Relaxed structures from a DFT study of Ni on Al's site in ScAl7N8 (Cm)

They can include metastable forms and reference structures, such as a clean host or a free molecule. Learned potentials proposed many of the starting structures, and made any amorphous part.

A periodic cell (Al55N64NiSc8, charge -3), relaxed in r2SCAN:
128
Lattice="-10.0372 -6.3218 -0.0035 10.0372 -6.3218 0.0035 0.0141 -6.3218 10.9645" pbc="T T T"
N -2.923 -9.492 0.003
Al 0.032 -9.504 0.03
Sc -0.222 -6.323 0.003
N 1.982 -6.322 0.003
Al 5.021 -6.322 0.029
N 6.986 -6.322 0.013
N -2.923 -3.152 0.003
Al 0.032 -3.14 0.03
N -2.601 -6.322 0.093
Al -2.486 -11.05 0.937
Al 2.573 -11.101 0.936
Al -7.463 -7.866 0.933
Al 2.53 -7.896 0.918
Al 7.552 -7.916 0.941
Al 2.53 -4.749 0.918
N -0.602 -10.989 0.996
N -0.538 -8.063 1.029
Al -2.441 -7.934 0.964
N 4.425 -7.831 0.962
N 4.425 -4.815 0.962
Al -2.441 -4.711 0.963
N -0.538 -4.581 1.028
N -0.602 -1.656 0.996
N -5.658 -7.872 1.059
N -5.658 -4.773 1.059
Al 0.021 -11.051 2.747
Al -10.016 -7.916 2.744
Al -4.99 -7.868 2.724
Al 5.029 -7.902 2.725
Al -4.989 -4.777 2.723
Al 5.029 -4.743 2.725
N -3.09 -11.076 2.753
N 1.914 -11.057 2.768
N -8.123 -7.91 2.765
N -3.071 -7.893 2.775
Al 0.058 -7.936 2.756
N 1.961 -7.924 2.766
N 6.948 -7.891 2.757
N -3.071 -4.751 2.774
Al 0.057 -4.709 2.756
N 1.96 -4.721 2.766
N 4.407 -6.322 3.544
Al 2.514 -12.644 3.635
Al -7.439 -9.467 3.647
Al -2.517 -9.482 3.642
N -0.63 -9.491 3.559
Al 2.599 -9.5 3.65
Al 7.52 -9.484 3.645
N -5.644 -6.323 3.575
Al -2.429 -6.322 3.645
Al 2.527 -6.323 3.639
N -0.63 -3.154 3.559
Al -2.459 -12.644 3.651
N -0.543 -12.644 3.662
N -5.53 -9.48 3.68
N 4.507 -9.487 3.683
N -0.503 -6.322 3.663
N -2.953 -12.644 5.474
Al 0.034 -12.644 5.499
N 1.983 -12.644 5.497
N -7.962 -9.481 5.476
Al -4.982 -9.478 5.508
N -3.026 -9.476 5.494
Sc 0.008 -9.477 5.481
N 2.075 -9.485 5.479
Al 5.055 -9.488 5.511
N 7.011 -9.489 5.497
Sc -5.01 -6.322 5.483
N -2.939 -6.322 5.477
Al 0.043 -6.322 5.512
N 2 -6.322 5.502
Sc 5.006 -6.322 5.504
Sc 0.008 -3.167 5.481
Al -2.462 -14.212 6.42
Al 2.555 -14.237 6.43
N -0.576 -14.137 6.446
N -0.575 -11.151 6.445
Al -2.462 -11.075 6.42
Al 2.555 -11.051 6.43
Al 7.567 -11.077 6.431
Al -7.46 -11.044 6.439
Al -2.471 -7.889 6.428
Al 2.577 -7.922 6.442
N 4.436 -10.979 6.471
N -5.587 -10.946 6.457
N -5.601 -7.987 6.467
N 4.45 -8.02 6.46
N -0.591 -7.805 6.464
N -0.591 -4.839 6.464
N -3.055 -14.263 8.201
Al 0.019 -14.199 8.222
N 1.928 -14.212 8.229
N -8.137 -11.067 8.22
Al 0.019 -11.089 8.222
N 1.928 -11.077 8.229
N 6.947 -11.051 8.24
N -3.055 -11.024 8.201
Al 5.03 -11.039 8.243
Al -5.008 -7.926 8.24
N -3.091 -7.914 8.236
Al 0.018 -7.887 8.226
N 1.901 -7.901 8.224
Al 0.017 -4.757 8.226
Al -4.978 -14.218 8.265
Al -4.978 -11.07 8.266
N -5.661 -12.644 8.911
N -0.637 -12.644 8.968
N -5.671 -9.48 8.998
N 4.366 -9.486 9.001
N -0.649 -6.322 9.013
Al -2.44 -15.794 9.141
N -0.527 -15.807 9.138
Al 2.5 -15.813 9.119
Al -7.465 -12.645 9.131
N 4.471 -12.644 9.142
Al 7.509 -12.644 9.124
Al -2.44 -9.493 9.141
N -0.526 -9.481 9.137
Al 2.5 -9.476 9.119
Al -2.598 -12.644 9.172
Al 2.536 -12.644 9.16
Ni -4.606 -12.641 10.647
Sc -5.004 -15.686 10.94
N -8.013 -12.645 10.948
Sc -5.003 -9.603 10.94
N 1.973 -15.822 10.963
Sc 10.022 -12.644 10.957
N 1.974 -9.467 10.963

A periodic cell (Al55N64NiSc8, charge -2, atomic moments summing to 1 μB), relaxed in r2SCAN:
128
Lattice="-10.0372 -6.3218 -0.0035 10.0372 -6.3218 0.0035 0.0141 -6.3218 10.9645" pbc="T T T"
N -2.947 -9.481 0.006
Al 0.026 -9.495 0.032
N 1.954 -9.494 0.005
Sc -5.042 -9.424 0.005
N -2.7 -6.326 0.025
Sc -0.138 -6.324 0.004
N 2.005 -6.326 0.003
Al 5.028 -6.334 0.034
N 6.99 -6.321 0.018
N -2.922 -3.152 0.002
N 1.969 -3.153 0.007
Al 0.035 -3.146 0.033
Al 2.542 -11.092 0.949
Al -2.486 -11.045 0.943
Al -7.461 -7.87 0.94
Al 2.538 -7.899 0.929
Al 7.557 -7.916 0.948
Al 2.53 -4.756 0.933
Al -2.44 -4.72 0.942
N -0.603 -10.979 0.998
N -0.553 -8.039 1.021
N -5.641 -7.878 1.048
Al -2.448 -7.921 0.955
N 4.427 -7.837 0.972
N 4.421 -4.838 0.98
N -0.544 -4.606 1.02
N -0.597 -1.662 0.998
N -5.681 -4.764 1.08
Al -10.014 -7.918 2.748
Al -4.992 -7.875 2.732
Al 5.032 -7.901 2.733
Al -4.993 -4.772 2.748
Al 5.032 -4.752 2.74
N -3.09 -11.076 2.759
N 1.908 -11.054 2.777
Al 0.015 -11.048 2.755
N -8.118 -7.911 2.766
N -3.072 -7.886 2.768
Al 0.047 -7.931 2.758
N 1.952 -7.924 2.766
N 6.948 -7.891 2.762
N -3.073 -4.757 2.761
Al 0.049 -4.713 2.76
N 1.952 -4.723 2.769
N 4.399 -6.327 3.547
Al 2.509 -12.644 3.642
Al -2.52 -9.479 3.643
N -0.636 -9.486 3.558
Al 7.52 -9.486 3.645
N -5.646 -6.326 3.577
Al 2.518 -6.324 3.642
N -0.632 -3.157 3.558
Al -2.456 -12.645 3.657
N -0.542 -12.646 3.668
Al -7.444 -9.471 3.653
N -5.533 -9.483 3.681
Al 2.588 -9.496 3.658
N 4.5 -9.487 3.685
Al -2.432 -6.321 3.653
N -0.509 -6.321 3.668
N -2.956 -12.643 5.484
Al 0.03 -12.644 5.508
N 1.981 -12.644 5.504
Sc 5.026 -12.644 5.492
N -7.967 -9.48 5.481
Al -4.982 -9.476 5.511
N -3.026 -9.476 5.501
Sc 0 -9.479 5.482
N 2.068 -9.485 5.484
Al 5.053 -9.49 5.511
N 7.008 -9.485 5.505
Sc 10.039 -9.484 5.487
N -2.939 -6.319 5.482
Al 0.041 -6.319 5.515
N 1.996 -6.32 5.503
Sc 5.004 -6.318 5.496
Al -2.47 -14.208 6.432
Al 2.558 -14.237 6.431
Al -2.466 -11.074 6.426
Al 7.571 -11.075 6.436
Al -7.468 -11.043 6.438
Al 2.557 -11.05 6.43
Al -2.466 -7.885 6.432
Al 2.562 -7.92 6.437
N -0.585 -14.134 6.462
N -0.58 -11.152 6.458
N 4.438 -10.975 6.476
N -5.59 -10.949 6.46
N -5.599 -7.989 6.471
N 4.44 -8.014 6.451
N -0.585 -7.804 6.47
N -0.585 -4.835 6.471
N -3.076 -14.234 8.237
Al 0.038 -14.209 8.223
N 1.94 -14.215 8.233
N -8.121 -11.072 8.23
Al 0.042 -11.076 8.221
N 1.944 -11.073 8.234
N -3.06 -11.04 8.225
Al 5.036 -11.039 8.245
N 6.951 -11.046 8.244
Al -5.001 -7.925 8.24
N -3.086 -7.915 8.239
Al 0.027 -7.882 8.232
N 1.917 -7.895 8.231
Al 5.037 -7.909 8.228
Al 0.025 -4.758 8.233
Al -4.986 -11.063 8.254
N -5.607 -12.652 8.966
N -0.591 -12.642 8.978
N -5.663 -9.48 9.006
N 4.382 -9.478 9.015
N -0.643 -6.321 9.02
Al -2.445 -15.793 9.149
N -0.529 -15.802 9.142
Al 2.506 -15.813 9.125
Al -7.443 -12.646 9.138
Al -2.486 -12.631 9.125
N 4.482 -12.643 9.147
Al 7.515 -12.642 9.128
Al -2.433 -9.487 9.144
N -0.518 -9.482 9.141
Al 2.508 -9.473 9.125
Al 2.555 -12.645 9.155
Ni -4.79 -12.461 10.865
Sc -4.999 -9.584 10.945
N -8.003 -12.645 10.954
Sc 10.025 -12.644 10.963

A periodic cell (Al55N64NiSc8, charge -2, atomic moments summing to 0.9 μB), relaxed in r2SCAN:
128
Lattice="-10.0372 -6.3218 -0.0035 10.0372 -6.3218 0.0035 0.0141 -6.3218 10.9645" pbc="T T T"
N -2.95 -9.474 0.01
Al 0.04 -9.498 0.038
N 1.974 -9.496 0.011
Sc -5.041 -9.402 0.01
N -2.588 -6.319 0.028
Sc -0.179 -6.321 0.005
N 2.004 -6.322 0.008
Al 5.03 -6.324 0.037
N 6.992 -6.321 0.023
Sc 9.988 -6.321 0.003
Sc -5.037 -3.251 0.004
N -2.947 -3.168 0.01
Al 0.042 -3.144 0.038
N 1.976 -3.147 0.011
Al -2.487 -11.039 0.947
Al 2.53 -7.888 0.932
Al 2.529 -4.756 0.934
Al 2.545 -11.094 0.958
N -0.604 -10.976 1.003
N -0.533 -8.051 1.031
Al -7.486 -7.867 0.951
Al -2.433 -7.91 0.953
Al 7.55 -7.925 0.95
N 4.427 -7.828 0.977
N 4.426 -4.823 0.98
Al -2.429 -4.731 0.954
N -0.53 -4.591 1.032
N -0.604 -1.666 1.002
N -5.66 -7.86 1.078
N -5.667 -4.78 1.088
Al -5.003 -11.069 2.739
Al -4.981 -7.867 2.749
Al 5.035 -7.899 2.741
N -3.088 -11.074 2.762
N 1.91 -11.054 2.781
Al 0.016 -11.047 2.758
Al -10.02 -7.917 2.754
N -8.125 -7.91 2.774
N -3.066 -7.884 2.771
Al 0.057 -7.932 2.764
N 1.961 -7.923 2.773
N 6.949 -7.892 2.766
Al -4.98 -4.777 2.754
N -3.065 -4.759 2.77
Al 0.058 -4.711 2.765
N 1.961 -4.721 2.774
N 4.406 -6.323 3.55
Al 2.51 -12.643 3.649
Al -2.513 -9.478 3.646
N -0.63 -9.486 3.565
Al 7.525 -9.487 3.649
N -5.644 -6.323 3.589
Al 2.525 -6.322 3.646
N -0.629 -3.156 3.565
Al -2.455 -12.644 3.66
N -0.542 -12.643 3.672
Al -7.442 -9.468 3.656
N -5.53 -9.476 3.679
Al 2.594 -9.497 3.661
N 4.507 -9.49 3.683
Al -2.424 -6.322 3.658
N -0.501 -6.322 3.672
N -2.952 -12.643 5.487
Al 0.033 -12.643 5.512
N 1.984 -12.643 5.509
Sc 5.033 -12.643 5.501
N -7.963 -9.478 5.483
Al -4.976 -9.47 5.505
N -3.023 -9.477 5.504
Sc 0.006 -9.478 5.486
N 2.074 -9.487 5.487
Al 5.061 -9.495 5.508
N 7.014 -9.488 5.508
N -2.934 -6.321 5.488
Al 0.046 -6.321 5.52
N 2.001 -6.321 5.507
Sc 5.009 -6.321 5.498
Sc 0.007 -3.164 5.486
Al -2.461 -14.21 6.433
Al 2.562 -14.237 6.435
Al -2.46 -11.076 6.433
Al 7.576 -11.077 6.441
Al -7.468 -11.042 6.436
Al 2.562 -11.05 6.435
N -5.591 -10.942 6.441
N 4.445 -8.022 6.442
Al -2.462 -7.888 6.437
Al 2.568 -7.922 6.439
N -0.578 -14.137 6.461
N -0.577 -11.149 6.461
N 4.443 -10.975 6.481
N -5.594 -7.989 6.477
N -0.581 -7.806 6.475
N -0.581 -4.836 6.475
N -3.064 -14.241 8.235
Al 0.046 -14.21 8.223
N 1.95 -14.218 8.238
Al -10.009 -11.08 8.233
N -8.115 -11.071 8.232
Al 0.047 -11.077 8.224
N 1.95 -11.07 8.238
Al -4.976 -11.046 8.21
N -3.061 -11.044 8.234
N 6.954 -11.046 8.249
Al -4.997 -7.925 8.247
N -3.083 -7.918 8.246
Al 0.028 -7.885 8.237
N 1.921 -7.896 8.235
Al 5.059 -7.92 8.21
Al 5.04 -11.039 8.251
N -5.599 -12.644 8.892
N -0.581 -12.643 8.963
N -5.65 -9.49 9.012
N 4.389 -9.474 9.018
N -0.642 -6.321 9.019
N -0.521 -15.804 9.148
Al 2.514 -15.815 9.127
Al -7.447 -12.645 9.135
Al -2.487 -12.642 9.143
Al 7.516 -12.643 9.131
N -0.519 -9.482 9.149
Al 2.515 -9.473 9.128
Al -2.438 -15.795 9.155
Al 2.551 -12.644 9.164
N 4.484 -12.643 9.152
Al -2.436 -9.492 9.155
Ni -5.209 -12.622 10.796
N -8.029 -12.64 10.96

A periodic cell (Al55N64NiSc8, charge -2, atomic moments summing to 1 μB), relaxed in r2SCAN:
128
Lattice="-10.0372 -6.3218 -0.0035 10.0372 -6.3218 0.0035 0.0141 -6.3218 10.9645" pbc="T T T"
N -2.936 -9.486 0.003
Al 0.033 -9.497 0.028
N 1.965 -9.488 0.003
N -2.678 -6.332 0.008
N 1.999 -6.317 0
Al 5.027 -6.311 0.03
N 6.988 -6.325 0.017
Sc -5.053 -3.216 0
N -2.957 -3.172 0.006
N 1.959 -3.15 0.004
Al 0.029 -3.15 0.028
Ni -4.693 -6.364 0.201
Al 2.552 -11.095 0.938
Al -2.483 -11.049 0.941
Al -7.496 -7.868 0.94
Al 2.525 -7.885 0.93
Al 7.549 -7.925 0.944
Al 2.531 -4.748 0.927
N -0.599 -10.982 0.992
N -0.543 -8.041 1.02
Al -2.436 -7.929 0.954
N 4.417 -7.806 0.976
N -5.667 -4.767 1.048
N 4.424 -4.809 0.969
Al -2.445 -4.73 0.959
N -0.551 -4.607 1.017
N -0.605 -1.667 0.992
N -5.681 -7.875 1.074
Al 0.019 -11.05 2.749
Al -4.984 -7.862 2.74
Al 5.03 -7.895 2.738
Al -4.983 -4.784 2.724
Al 5.031 -4.742 2.734
Al 0.015 -1.596 2.75
N -3.09 -11.075 2.755
N 1.913 -11.056 2.765
N -8.13 -7.91 2.766
N -3.064 -7.891 2.77
Al 0.05 -7.932 2.759
N 1.953 -7.921 2.766
N 6.946 -7.892 2.759
N -3.064 -4.757 2.773
Al 0.048 -4.714 2.756
N 1.952 -4.721 2.764
N 4.399 -6.318 3.544
Al 2.506 -12.643 3.64
Al -7.448 -9.467 3.65
Al -2.514 -9.484 3.644
N -0.63 -9.489 3.556
Al 7.521 -9.485 3.646
N -5.65 -6.319 3.578
Al 2.518 -6.32 3.641
N -0.633 -3.158 3.555
Al -2.46 -12.644 3.655
N -0.545 -12.644 3.663
N -5.535 -9.475 3.674
Al 2.593 -9.498 3.65
N 4.506 -9.491 3.672
Al -2.428 -6.324 3.657
N -0.506 -6.323 3.667
N -2.961 -12.644 5.481
Al 0.027 -12.644 5.505
N 1.977 -12.642 5.5
Sc 5.027 -12.641 5.49
N -7.97 -9.478 5.476
Al -4.983 -9.469 5.5
N -3.027 -9.478 5.5
Sc 0.002 -9.481 5.481
N 2.07 -9.486 5.477
Al 5.055 -9.495 5.502
N 7.011 -9.49 5.501
N -2.938 -6.324 5.484
Al 0.044 -6.323 5.515
N 1.998 -6.322 5.501
Sc 4.998 -6.321 5.498
Sc 0 -3.165 5.48
Al -2.47 -14.214 6.424
Al 2.556 -14.235 6.426
Al -2.472 -11.077 6.428
Al 7.573 -11.079 6.435
Al -7.473 -11.042 6.432
Al 2.556 -11.049 6.427
N -5.597 -10.938 6.437
N 4.443 -8.026 6.442
Al -2.465 -7.889 6.432
Al 2.567 -7.923 6.436
N -0.585 -14.136 6.455
N -0.586 -11.152 6.456
N 4.437 -10.976 6.475
N -5.6 -7.986 6.47
N -0.584 -7.808 6.47
N -0.583 -4.838 6.469
Al -4.995 -14.22 8.224
N -3.069 -14.249 8.224
Al 0.039 -14.21 8.216
N 1.942 -14.214 8.23
N -8.119 -11.07 8.226
Al -5 -11.064 8.217
Al 0.038 -11.077 8.217
N 1.941 -11.069 8.23
N -3.074 -11.049 8.23
Al 5.036 -11.036 8.243
N 6.951 -11.05 8.242
Al -5.002 -7.925 8.239
N -3.087 -7.92 8.24
Al 0.028 -7.885 8.232
N 1.918 -7.895 8.23
Al 0.029 -4.761 8.231
N -5.591 -12.641 8.934
N -0.594 -12.644 8.968
N -5.655 -9.488 9.009
N 4.382 -9.475 9.013
N -0.645 -6.322 9.017
Al -2.439 -15.799 9.144
N -0.522 -15.804 9.139
Al 2.508 -15.814 9.119
Al -2.496 -12.654 9.11
Al -7.417 -12.643 9.131
N 4.481 -12.642 9.146
Al 7.514 -12.645 9.125
Al -2.446 -9.495 9.147
N -0.529 -9.484 9.141
Al 2.509 -9.471 9.122
Al 2.552 -12.641 9.152
N -8.004 -12.643 10.944
Sc -5.013 -15.711 10.956
Sc -0.134 -12.646 10.96
Sc 10.024 -12.646 10.956

A periodic cell (Al27N32NiSc4, charge +4, net moment 1 μB), relaxed in HSE06:
64
Lattice="-5.0116 6.3218 5.4805 5.0116 6.3218 -5.4805 -5.0257 6.3218 -5.484" pbc="T T T"
Al 0.007 11.05 -8.075
N -0.652 9.462 -7.388
Al -2.515 9.389 -7.272
N -0.555 12.642 -7.272
Al -2.437 12.652 -7.269
Ni -0.777 6.391 -5.536
Sc -0.039 9.441 -5.452
N -3.104 9.456 -5.463
N 2.03 9.453 -5.492
N -3.009 12.638 -5.475
N -3.054 15.788 -5.484
Al -5.027 9.468 -5.419
N 1.974 6.191 -5.2
Al -2.497 11.048 -4.588
Al -2.469 14.219 -4.594
N -5.609 7.961 -4.465
N -5.647 10.945 -4.506
N -0.618 11.151 -4.516
N -5.66 14.346 -4.5
N -5.353 17.317 -4.501
N -0.716 7.844 -4.4
Al -2.57 7.954 -4.444
Al 2.594 8.081 -4.419
Al -5.022 11.017 -2.76
N -3.113 11.015 -2.752
Al -0.006 11.031 -2.762
Al -5.029 14.247 -2.751
N -3.108 14.244 -2.768
N -3.097 4.706 -2.673
N 1.995 4.695 -2.699
Al -5.006 7.903 -2.664
N -3.123 7.897 -2.667
Al 0.026 7.856 -2.708
N 1.934 7.877 -2.699
Al 0.188 4.719 -2.356
Al -2.459 12.63 -2.206
Al -7.532 12.605 -1.971
N -5.656 12.624 -1.986
N -0.658 12.642 -1.963
N -0.61 6.267 -1.939
N -5.632 9.485 -1.851
Al -2.463 3.135 -1.823
N -0.546 3.129 -1.829
Al -2.517 6.304 -1.829
Al -7.535 9.493 -1.832
Al -2.462 9.466 -1.817
N -0.555 9.454 -1.835
Al -4.992 6.337 0.037
N -3.041 6.309 0.012
Al 0.012 9.402 -0.047
N -2.962 9.493 0.024
Sc -5.022 9.639 0.04
N -7.871 12.611 -0.003
Sc -0.06 6.337 0.065
N -4.16 12.104 0.224
Al -2.504 4.722 0.922
N -5.588 7.91 0.928
Al -2.514 7.885 0.932
Al -8.158 11.017 0.977
Al -2.225 10.805 1.094
N -3.127 4.705 2.729
Al -5 7.895 2.695
N -3.125 7.874 2.744
Sc -4.984 6.406 5.404

A periodic cell (Al27N32NiSc4, charge +3), relaxed in HSE06:
64
Lattice="-5.0116 6.3218 5.4805 5.0116 6.3218 -5.4805 -5.0257 6.3218 -5.484" pbc="T T T"
Al -0.004 11.045 -8.092
N -0.649 9.461 -7.386
Al -2.512 9.403 -7.28
N -0.555 12.641 -7.275
Al -2.439 12.655 -7.27
Al -2.533 15.798 -7.315
N 2.032 9.44 -5.482
N -3.094 9.465 -5.459
N -3.003 12.64 -5.474
N -3.064 15.774 -5.478
Sc -0.043 9.436 -5.447
Al -5.021 9.471 -5.418
Sc -5.077 12.649 -5.42
Al -2.495 11.065 -4.554
Al -2.469 14.207 -4.559
Al -2.56 7.926 -4.463
N -5.617 7.968 -4.468
Al 2.563 7.986 -4.466
N -5.647 10.944 -4.495
N -0.613 11.157 -4.517
N -5.66 14.331 -4.492
N -5.362 17.312 -4.503
N -0.714 7.823 -4.412
Al -0.015 11.044 -2.759
N -3.099 4.707 -2.68
N 2.002 4.71 -2.71
Al 0.016 7.846 -2.719
Al -5.014 7.907 -2.672
N -3.127 7.894 -2.678
N 1.926 7.869 -2.712
Al -5.019 11.016 -2.746
N -3.11 11.033 -2.728
Al -5.016 14.25 -2.746
N -3.1 14.227 -2.737
Al 0.189 4.736 -2.394
N -5.673 12.625 -1.992
Al -2.503 12.628 -1.98
N -0.648 12.649 -1.965
N -0.62 6.268 -1.927
N -5.641 9.482 -1.851
Al -7.547 12.603 -1.94
Al -2.468 3.135 -1.817
N -0.544 3.147 -1.834
Al -2.525 6.305 -1.825
Al -2.473 9.466 -1.821
N -0.564 9.452 -1.838
Ni -5.655 12.677 -0.086
Al -4.995 6.35 0.039
N -3.043 6.304 0.02
Al -0.004 9.402 -0.037
N -2.958 9.49 0.024
Sc -5.022 9.69 0.042
N -7.885 12.617 -0.009
N -2.924 12.524 0.082
N -4.16 12.093 0.232
Al -2.507 4.706 0.934
N -5.585 7.93 0.926
Al -2.515 7.889 0.942
Al -2.273 10.901 1.029
Al -8.15 11.02 0.963
N -3.13 4.701 2.739
Al -5.005 7.895 2.698
N -3.124 7.878 2.75
Sc -5.001 6.401 5.41

A periodic cell (Al27N32NiSc4, charge +2, net moment 1 μB), relaxed in HSE06:
64
Lattice="-5.0116 6.3218 5.4805 5.0116 6.3218 -5.4805 -5.0257 6.3218 -5.484" pbc="T T T"
Al 0.008 11.062 -8.213
N -0.624 9.495 -7.407
Al -2.515 9.473 -7.326
Al -2.433 12.642 -7.291
N -0.526 12.642 -7.297
Al -4.995 9.474 -5.462
N -3.012 9.458 -5.46
Sc -0.02 9.465 -5.49
N 2.034 9.482 -5.488
Sc -5.034 12.642 -5.452
N -2.967 12.642 -5.478
Al -4.995 15.81 -5.463
N -3.012 15.826 -5.46
N -0.568 7.703 -4.466
Al -2.521 7.865 -4.526
N -5.619 7.965 -4.515
Al 2.537 7.959 -4.512
N -5.612 10.954 -4.5
Al -2.461 11.077 -4.549
N -0.573 11.131 -4.507
Al -2.462 14.207 -4.55
N -5.612 14.33 -4.5
N -5.619 17.319 -4.515
Al -4.968 10.99 -2.763
Al -4.968 14.293 -2.763
N -3.084 4.736 -2.73
Al 0.06 4.782 -2.659
N 1.945 4.753 -2.714
Al -5.004 7.9 -2.732
N -3.085 7.904 -2.731
Al 0.06 7.859 -2.659
N 1.945 7.887 -2.714
N -3.078 11.032 -2.742
Al 0.017 11.077 -2.74
N -3.078 14.252 -2.742
N -0.627 6.32 -1.899
N -5.636 9.467 -1.926
N -5.508 12.642 -1.868
Al -2.543 12.642 -1.913
N -0.655 12.642 -1.921
Al -2.445 3.168 -1.832
N -0.522 3.168 -1.836
Al -2.519 6.32 -1.826
Al -7.527 9.489 -1.845
Al -2.446 9.472 -1.832
N -0.523 9.473 -1.837
Al -7.473 12.642 -1.847
Al -4.977 6.32 0.029
N -3.029 6.32 0.023
Sc -5.032 9.497 -0.009
N -2.978 9.48 -0.008
Sc -10.007 12.642 -0.022
N -7.943 12.642 -0.019
Ni -5.044 12.642 -0.027
N -3.074 12.642 -0.002
Al -2.476 4.726 0.942
Al -2.477 7.915 0.942
N -5.585 7.831 0.974
Al -2.474 11.003 0.968
Al -7.533 11.097 0.955
N -5.579 11.259 1.014
Al -4.994 7.885 2.74
N -3.074 4.759 2.761
N -3.074 7.881 2.762

A periodic cell (Al27N32NiSc4, charge +1, net moment 2 μB), relaxed in HSE06:
64
Lattice="-5.0116 6.3218 5.4805 5.0116 6.3218 -5.4805 -5.0257 6.3218 -5.484" pbc="T T T"
Al 0.007 11.056 -8.219
N -0.634 9.49 -7.42
Al -2.52 9.472 -7.322
Al -2.44 12.642 -7.296
N -0.527 12.642 -7.298
Ni -0.074 6.32 -5.466
N 1.945 6.32 -5.474
Al -5.004 9.472 -5.46
N -3.035 9.467 -5.462
Sc -0.009 9.491 -5.494
N 2.05 9.487 -5.486
Sc -5.037 12.642 -5.469
N -2.969 12.642 -5.48
Al -5.004 15.812 -5.461
N -3.035 15.817 -5.462
N -0.562 7.824 -4.466
Al -2.468 7.89 -4.53
N -5.625 7.956 -4.516
Al 2.526 7.951 -4.515
N -5.61 10.959 -4.504
Al -2.47 11.074 -4.546
N -0.584 11.148 -4.497
Al -2.47 14.209 -4.546
N -5.61 14.325 -4.504
N -5.624 17.328 -4.516
Al -4.981 11.011 -2.756
Al -4.981 14.272 -2.756
N -3.085 4.73 -2.736
Al 0.046 4.763 -2.694
N 1.943 4.752 -2.71
Al -5.004 7.907 -2.738
N -3.086 7.909 -2.735
Al 0.046 7.878 -2.694
N 1.943 7.888 -2.71
N -3.081 11.034 -2.736
Al 0.012 11.079 -2.733
N -3.081 14.251 -2.736
N -0.623 6.32 -1.918
N -5.646 9.472 -1.939
N -5.51 12.642 -1.883
Al -2.548 12.642 -1.893
N -0.656 12.642 -1.903
Al -2.44 3.166 -1.83
N -0.523 3.158 -1.823
Al -2.513 6.32 -1.841
Al -7.533 9.491 -1.842
Al -2.441 9.474 -1.83
N -0.524 9.482 -1.823
Al -7.445 12.643 -1.848
Al -4.981 6.32 0.032
N -3.029 6.32 0.014
Sc -5.021 9.472 -0.014
N -2.962 9.475 -0.006
Sc -9.972 12.642 -0.014
N -7.902 12.642 -0.01
Al -2.47 4.729 0.944
Al -2.469 7.912 0.944
N -5.596 7.815 0.984
Al -2.485 11.012 0.966
Al -7.479 11.072 0.951
N -5.573 11.138 1.015
Al -4.999 7.883 2.748
N -3.081 4.763 2.761
N -3.081 7.878 2.761

A periodic cell (Al27N32NiSc4, net moment 3 μB), relaxed in HSE06:
64
Lattice="-5.0116 6.3218 5.4805 5.0116 6.3218 -5.4805 -5.0257 6.3218 -5.484" pbc="T T T"
Al 0.019 11.042 -8.212
N -0.634 9.481 -7.412
Al -2.521 9.48 -7.328
Al -2.444 12.642 -7.307
N -0.531 12.642 -7.307
Al -2.52 15.804 -7.327
N 2.048 6.32 -5.466
Al -4.993 9.478 -5.457
N -3.038 9.48 -5.47
Sc -0.013 9.47 -5.485
N 2.052 9.479 -5.481
Sc -5.03 12.642 -5.469
N -2.961 12.642 -5.483
Al -4.993 15.806 -5.457
N -3.038 15.804 -5.47
Ni 0.031 6.32 -5.45
N -0.607 7.821 -4.47
Al -2.496 7.88 -4.537
Al 2.557 7.922 -4.534
N -5.596 7.991 -4.494
N -5.608 10.967 -4.506
Al -2.471 11.074 -4.54
N -0.585 11.143 -4.507
Al -2.47 14.21 -4.54
N -5.608 14.317 -4.506
N -5.596 17.293 -4.494
N -3.084 4.727 -2.719
Al 0.03 4.763 -2.715
N 1.937 4.755 -2.725
Al -4.992 7.92 -2.732
N -3.084 7.914 -2.719
Al 0.03 7.877 -2.715
N 1.937 7.885 -2.725
Al -4.994 11.037 -2.746
N -3.083 11.045 -2.728
Al 0.026 11.08 -2.743
Al -4.994 14.247 -2.745
N -3.084 14.239 -2.728
N -0.623 6.32 -1.915
N -5.645 9.482 -1.933
N -5.554 12.642 -1.869
Al -2.512 12.642 -1.853
N -0.625 12.642 -1.948
Al -2.44 3.158 -1.826
N -0.523 3.155 -1.824
Al -2.511 6.32 -1.837
Al -2.439 9.482 -1.825
N -0.523 9.485 -1.824
Al -7.469 12.642 -1.833
Al -4.987 6.32 0.025
N -3.035 6.32 0.017
Sc -5.025 9.492 -0.005
N -2.96 9.483 -0.001
N -7.991 12.642 -0.009
Sc -0.027 12.642 -0.011
Al -2.467 4.725 0.942
Al -2.467 7.916 0.942
Al -2.454 11.04 0.946
Al -7.508 11.083 0.943
N -5.597 7.819 0.974
N -5.619 11.141 1.01
Al -4.986 7.882 2.738
N -3.078 4.749 2.753
N -3.078 7.891 2.753
